Relaxed structures: Sc3SiS2

In Sc3SiS2, one Sc atom in 15 (site 1 of 2) was replaced by Ti or In. All runs used one cell of 30 atoms, in which the atoms and the lattice relaxed.

Sc3SiS2 (C2/m), relaxed in r2SCAN:
{"group": "C2/m", "cell": {"a": 6.485, "b": 11.321, "c": 3.739, "beta": 125.17}, "sites": [["S", "4h", 0, 0.1674, 0.5], ["Sc", "2a", 0, 0, 0], ["Sc", "4g", 0, 0.3351, 0], ["Si", "2d", 0, 0.5, 0.5]]}

Sc3SiS2 (C2/m), relaxed in PBEsol:
{"group": "C2/m", "cell": {"a": 6.403, "b": 11.163, "c": 3.687, "beta": 125.1}, "sites": [["S", "4h", 0, 0.1666, 0.5], ["Sc", "2a", 0, 0, 0], ["Sc", "4g", 0, 0.3324, 0], ["Si", "2d", 0, 0.5, 0.5]]}

Sc3SiS2 (C2/m), relaxed in r2SCAN+SOC:
{"group": "C2/m", "cell": {"a": 6.485, "b": 11.322, "c": 3.739, "beta": 125.16}, "sites": [["S", "4h", 0, 0.1674, 0.5], ["Sc", "2a", 0, 0, 0], ["Sc", "4g", 0, 0.3352, 0], ["Si", "2d", 0, 0.5, 0.5]]}

Sc3SiS2 (C2/m), relaxed in HSE06:
{"group": "C2/m", "cell": {"a": 6.468, "b": 11.277, "c": 3.732, "beta": 125.19}, "sites": [["S", "4h", 0, 0.1676, 0.5], ["Sc", "2a", 0, 0, 0], ["Sc", "4g", 0, 0.3354, 0], ["Si", "2d", 0, 0.5, 0.5]]}

Ti substituting for Sc (site 1 of 2) in Sc3SiS2 (C2/m), 1 in 15, relaxed in r2SCAN:
{"group": "C2/m", "cell": {"a": 12.364, "b": 11.284, "c": 9.127, "beta": 119.48}, "sites": [["S", "4h", 0, 0.3323, 0.5], ["S", "8j", 0.0987, 0.1647, 0.9018], ["S", "8j", 0.2004, 0.3327, 0.3005], ["Sc", "4g", 0, 0.3324, 0], ["Sc", "4i", 0.1038, 0.5, 0.4057], ["Sc", "4i", 0.1988, 0, 0.8028], ["Sc", "8j", 0.0991, 0.1643, 0.3973], ["Sc", "8j", 0.1997, 0.3335, 0.8023], ["Si", "2c", 0, 0, 0.5], ["Si", "4i", 0.0981, 0.5, 0.8984], ["Si", "4i", 0.196, 0, 0.291], ["Ti", "2a", 0, 0, 0]]}

Ti substituting for Sc (site 1 of 2) in Sc3SiS2 (C2/m), 1 in 15, relaxed in PBEsol:
{"group": "C2/m", "cell": {"a": 12.196, "b": 11.124, "c": 9.005, "beta": 119.38}, "sites": [["S", "4h", 0, 0.3328, 0.5], ["S", "8j", 0.0985, 0.1631, 0.9022], ["S", "8j", 0.2003, 0.3335, 0.3005], ["Sc", "4g", 0, 0.3295, 0], ["Sc", "4i", 0.1038, 0.5, 0.4057], ["Sc", "4i", 0.1992, 0, 0.8025], ["Sc", "8j", 0.0994, 0.1668, 0.3974], ["Sc", "8j", 0.199, 0.3301, 0.8023], ["Si", "2c", 0, 0, 0.5], ["Si", "4i", 0.098, 0.5, 0.8983], ["Si", "4i", 0.1964, 0, 0.2902], ["Ti", "2a", 0, 0, 0]]}

Ti substituting for Sc (site 1 of 2) in Sc3SiS2 (C2/m), 1 in 15, relaxed in r2SCAN+SOC:
{"group": "C2/m", "cell": {"a": 12.362, "b": 11.284, "c": 9.125, "beta": 119.48}, "sites": [["S", "4h", 0, 0.3323, 0.5], ["S", "8j", 0.0987, 0.1647, 0.9018], ["S", "8j", 0.2003, 0.3327, 0.3005], ["Sc", "4g", 0, 0.3324, 0], ["Sc", "4i", 0.1039, 0.5, 0.4056], ["Sc", "4i", 0.1987, 0, 0.8027], ["Sc", "8j", 0.0991, 0.1643, 0.3973], ["Sc", "8j", 0.1997, 0.3334, 0.8023], ["Si", "2c", 0, 0, 0.5], ["Si", "4i", 0.0981, 0.5, 0.8984], ["Si", "4i", 0.196, 0, 0.291], ["Ti", "2a", 0, 0, 0]]}

Ti substituting for Sc (site 1 of 2) in Sc3SiS2 (C2/m), 1 in 15, relaxed in HSE06:
{"group": "C2/m", "cell": {"a": 12.332, "b": 11.239, "c": 9.101, "beta": 119.52}, "sites": [["S", "4h", 0, 0.332, 0.5], ["S", "8j", 0.0989, 0.1649, 0.9017], ["S", "8j", 0.2003, 0.3325, 0.3007], ["Sc", "4g", 0, 0.3309, 0], ["Sc", "4i", 0.1042, 0.5, 0.406], ["Sc", "4i", 0.1979, 0, 0.8041], ["Sc", "8j", 0.0991, 0.1639, 0.3969], ["Sc", "8j", 0.1992, 0.3334, 0.8027], ["Si", "2c", 0, 0, 0.5], ["Si", "4i", 0.0975, 0.5, 0.8985], ["Si", "4i", 0.1963, 0, 0.2906], ["Ti", "2a", 0, 0, 0]]}

In substituting for Sc (site 1 of 2) in Sc3SiS2 (C2/m), 1 in 15, relaxed in r2SCAN:
{"group": "C2/m", "cell": {"a": 12.472, "b": 11.465, "c": 9.219, "beta": 120.09}, "sites": [["In", "2a", 0, 0, 0], ["S", "4h", 0, 0.3361, 0.5], ["S", "8j", 0.104, 0.1765, 0.8937], ["S", "8j", 0.1998, 0.3324, 0.3007], ["Sc", "4g", 0, 0.3378, 0], ["Sc", "4i", 0.1001, 0.5, 0.3995], ["Sc", "4i", 0.201, 0, 0.8], ["Sc", "8j", 0.0984, 0.1681, 0.4041], ["Sc", "8j", 0.2026, 0.3382, 0.8], ["Si", "2c", 0, 0, 0.5], ["Si", "4i", 0.1003, 0.5, 0.8988], ["Si", "4i", 0.1915, 0, 0.2963]]}

In substituting for Sc (site 1 of 2) in Sc3SiS2 (C2/m), 1 in 15, relaxed in PBEsol:
{"group": "C2/m", "cell": {"a": 12.283, "b": 11.318, "c": 9.099, "beta": 119.88}, "sites": [["In", "2a", 0, 0, 0], ["S", "4h", 0, 0.3375, 0.5], ["S", "8j", 0.1039, 0.1762, 0.8934], ["S", "8j", 0.1998, 0.3331, 0.3001], ["Sc", "4g", 0, 0.3354, 0], ["Sc", "4i", 0.1007, 0.5, 0.4001], ["Sc", "4i", 0.2009, 0, 0.8005], ["Sc", "8j", 0.0985, 0.172, 0.4049], ["Sc", "8j", 0.2036, 0.3366, 0.799], ["Si", "2c", 0, 0, 0.5], ["Si", "4i", 0.1005, 0.5, 0.8984], ["Si", "4i", 0.1912, 0, 0.2993]]}

In substituting for Sc (site 1 of 2) in Sc3SiS2 (C2/m), 1 in 15, relaxed in r2SCAN+SOC:
{"group": "C2/m", "cell": {"a": 12.471, "b": 11.465, "c": 9.215, "beta": 120.08}, "sites": [["In", "2a", 0, 0, 0], ["S", "4h", 0, 0.3361, 0.5], ["S", "8j", 0.104, 0.1765, 0.8937], ["S", "8j", 0.1998, 0.3324, 0.3008], ["Sc", "4g", 0, 0.3378, 0], ["Sc", "4i", 0.1001, 0.5, 0.3996], ["Sc", "4i", 0.201, 0, 0.7999], ["Sc", "8j", 0.0984, 0.1681, 0.4041], ["Sc", "8j", 0.2027, 0.3382, 0.8001], ["Si", "2c", 0, 0, 0.5], ["Si", "4i", 0.1003, 0.5, 0.8988], ["Si", "4i", 0.1914, 0, 0.2962]]}

In substituting for Sc (site 1 of 2) in Sc3SiS2 (C2/m), 1 in 15, relaxed in HSE06:
{"group": "C2/m", "cell": {"a": 12.443, "b": 11.428, "c": 9.194, "beta": 120.15}, "sites": [["In", "2a", 0, 0, 0], ["S", "4h", 0, 0.3362, 0.5], ["S", "8j", 0.1042, 0.1772, 0.8933], ["S", "8j", 0.1999, 0.3322, 0.3009], ["Sc", "4g", 0, 0.338, 0], ["Sc", "4i", 0.1002, 0.5, 0.3995], ["Sc", "4i", 0.201, 0, 0.8002], ["Sc", "8j", 0.0982, 0.1681, 0.4042], ["Sc", "8j", 0.2028, 0.3387, 0.8002], ["Si", "2c", 0, 0, 0.5], ["Si", "4i", 0.1002, 0.5, 0.8988], ["Si", "4i", 0.191, 0, 0.2964]]}
